Relaxed structures from a DFT study of these cases:
- CF3C2H4SH adsorbed on amorphous SiO2 with 4.1 OH per nm²
- the reaction OH* + CF3C2H4SH → C3H4F3S* + H2O on amorphous SiO2 with 4.1 OH per nm²
- the reaction CF3C2H4SH → C3H4F3S* + H* (by S-H scission, opening one of the surface's Si-O bonds) on amorphous SiO2 with 4.1 OH per nm²

They can include metastable forms and reference structures, such as a clean host or a free molecule. Learned potentials proposed many of the starting structures, and made any amorphous part.

A slab (C3F3H17O60SSi29), relaxed in r2SCAN+rVV10 with the first 34 atoms held:
113
Lattice="12.0481 0 0 -0.1842 12.0409 0 0 0 30" pbc="T T F"
H 6.495 8.504 6
H 1.397 2.37 6.221
H 5.891 4.253 6.189
H 11.44 11.547 6.236
O 0.269 11.59 6.618
O 0.771 2.226 6.933
O 8.161 3.645 7.092
H 10.634 4.226 7.212
Si 6.606 3.958 7.436
Si 6.571 8.685 7.449
Si 0.771 0.764 7.654
O 7.192 10.182 7.744
H 2.94 4.14 7.884
Si 9.444 3.98 8.027
O 5.941 2.668 8.148
O 7.549 7.546 8.092
O 5.076 8.57 8.086
O 2.237 0.405 8.21
O 6.488 5.182 8.481
O 9.145 0.083 8.704
O 11.695 0.874 8.784
O 9.067 5.368 8.81
O 3.884 10.753 8.875
O 9.703 2.679 8.951
Si 7.654 6.183 8.968
Si 7.948 10.878 9
Si 3.326 0.06 9.346
Si 10.2 1.178 9.301
Si 4.285 9.267 9.312
O 8.806 9.659 9.647
O 2.968 8.441 9.835
O 6.863 11.426 10.101
O 5.329 9.28 10.562
O 2.308 11.819 10.685
Si 2.951 4.257 9.309
O 4.451 1.177 9.646
Si 5.318 2.536 9.64
O 2.795 5.835 9.577
O 1.758 3.354 9.925
O 4.341 3.773 9.974
O 7.325 6.421 10.534
Si 2.972 7.019 10.625
O 6.493 2.642 10.735
O 10.311 1.148 10.919
Si 9.154 9.512 11.258
O 11.703 3.324 11.375
O 4.362 6.999 11.448
Si 1.263 3.16 11.454
O 8.961 3.273 11.638
O 1.765 6.848 11.71
O 9.02 7.972 11.687
Si 7.062 11.555 11.702
Si 10.39 2.506 11.835
O 10.57 10.055 11.793
Si 7.549 2.519 11.94
Si 5.046 8.407 11.924
Si 7.698 7.077 11.955
Si 1.93 0.216 12.123
O 7.896 0.94 12.079
O 1.881 1.834 12.119
O 8.063 10.363 12.091
H 1.191 8.219 12.231
O 1.913 4.334 12.349
O 0.219 11.863 12.423
O 6.484 8.012 12.527
O 0.916 9.004 12.735
O 5.783 11.418 12.682
O 4.012 9.178 12.898
Si 1.629 5.778 12.968
Si 11.096 10.951 13.04
O 8.021 6.023 13.129
O 2.741 11.585 13.2
O 10.622 2.249 13.405
O 6.965 2.989 13.369
O 0.1 5.914 13.475
O 9.859 11.801 13.684
H 3.811 3.965 13.789
Si 3.376 10.279 13.928
Si 0.796 9.139 14.337
Si 5.903 11.465 14.334
O 11.661 10.248 14.406
Si 10.086 1.177 14.491
S 3.024 6.164 14.507
O 9.986 7.058 14.535
H 8.044 10.803 14.503
Si 8.502 6.404 14.644
C 3.934 4.569 14.686
O 6.108 0.956 14.825
Si 7.124 2.213 14.806
H 4.982 4.86 14.752
Si 11.49 6.566 14.815
F 2.615 1.884 14.947
O 2.237 9.631 14.882
O 7.168 10.588 14.851
O 4.57 10.767 14.895
O 8.624 1.621 14.98
H 7.27 8.277 15.067
O 0.354 7.847 15.193
F 1.266 3.54 15.292
O 7.466 7.387 15.383
O 8.601 5.035 15.525
O 11.064 1.126 15.772
C 2.369 2.897 15.792
H 11.638 0.364 15.881
H 9.467 4.909 15.944
O 6.702 3.186 16.011
C 3.549 3.81 15.951
O 11.376 5.48 16.018
H 7.288 3.963 16.08
H 0.027 4.825 16.109
H 4.388 3.18 16.255
H 3.339 4.496 16.773
F 1.992 2.362 16.963

A slab (C3F3H17O60SSi29), relaxed in r2SCAN+rVV10 with the first 34 atoms held:
113
Lattice="12.0481 0 0 -0.1842 12.0409 0 0 0 30" pbc="T T F"
H 6.495 8.504 6
H 1.397 2.37 6.221
H 5.891 4.253 6.189
H 11.44 11.547 6.236
O 0.269 11.59 6.618
O 0.771 2.226 6.933
O 8.161 3.645 7.092
H 10.634 4.226 7.212
Si 6.606 3.958 7.436
Si 6.571 8.685 7.449
Si 0.771 0.764 7.654
O 7.192 10.182 7.744
H 2.94 4.14 7.884
Si 9.444 3.98 8.027
O 5.941 2.668 8.148
O 7.549 7.546 8.092
O 5.076 8.57 8.086
O 2.237 0.405 8.21
O 6.488 5.182 8.481
O 9.145 0.083 8.704
O 11.695 0.874 8.784
O 9.067 5.368 8.81
O 3.884 10.753 8.875
O 9.703 2.679 8.951
Si 7.654 6.183 8.968
Si 7.948 10.878 9
Si 3.326 0.06 9.346
Si 10.2 1.178 9.301
Si 4.285 9.267 9.312
O 8.806 9.659 9.647
O 2.968 8.441 9.835
O 6.863 11.426 10.101
O 5.329 9.28 10.562
O 2.308 11.819 10.685
Si 3.02 4.301 9.329
O 3.031 5.896 9.459
O 4.471 1.163 9.66
Si 5.365 2.512 9.668
O 4.384 3.743 9.993
O 1.806 3.606 10.15
O 7.31 6.426 10.529
Si 2.854 7.021 10.575
O 6.524 2.61 10.813
O 10.342 1.098 10.903
Si 9.197 9.466 11.214
O 1.41 6.777 11.272
O 11.719 3.287 11.526
O 10.678 10 11.497
O 4.134 7.032 11.585
Si 1.284 3.324 11.658
O 9 7.953 11.711
Si 7.106 11.482 11.705
O 9.033 3.177 11.778
Si 10.45 2.369 11.911
Si 4.966 8.404 11.916
Si 7.606 2.426 12.009
Si 7.659 7.072 11.963
Si 2 0.284 12.136
O 7.959 0.853 12.063
O 8.172 10.348 12.103
O 1.94 1.925 12.208
O 0.321 11.801 12.366
O 6.408 7.982 12.502
O 1.684 4.574 12.648
Si 1.162 6.132 12.748
O 5.862 11.308 12.722
Si 11.417 10.586 12.811
O 3.98 9.265 12.857
O 7.948 6 13.126
O 11.703 6.174 13.334
O 0.24 9.34 13.349
O 2.766 11.632 13.256
O 10.739 1.846 13.4
O 7.115 2.754 13.523
O 1.963 7.183 13.711
O 10.337 11.238 13.857
Si 3.364 10.286 13.958
H 2.97 2.743 14.17
H 4.249 4.751 14.44
Si 1.162 8.466 14.365
H 7.996 10.301 14.442
Si 5.962 11.244 14.372
Si 10.355 0.708 14.484
Si 8.305 6.305 14.699
O 9.696 7.149 14.734
O 6.269 0.704 14.936
O 8.816 1.038 14.881
Si 7.412 1.837 14.859
Si 11.209 6.591 14.862
O 2.283 9.504 14.878
O 7.127 10.221 14.854
O 4.566 10.697 14.94
H 4.388 2.288 15.109
C 3.472 2.883 15.128
H 6.988 8.066 15.232
C 3.756 4.363 15.33
O 7.104 7.123 15.413
O 0.137 7.786 15.411
H 2.828 4.917 15.476
O 8.644 4.951 15.494
O 11.338 0.752 15.751
H 8.052 4.214 15.754
F 2.361 0.968 15.922
O 11.338 5.331 15.856
H 10.487 4.889 16.002
H 11.725 1.577 16.053
C 2.574 2.273 16.166
O 7.315 2.803 16.154
F 1.35 2.872 16.181
H 5.503 5.737 16.244
H 6.452 3.229 16.386
S 4.858 4.674 16.765
F 3.064 2.374 17.411
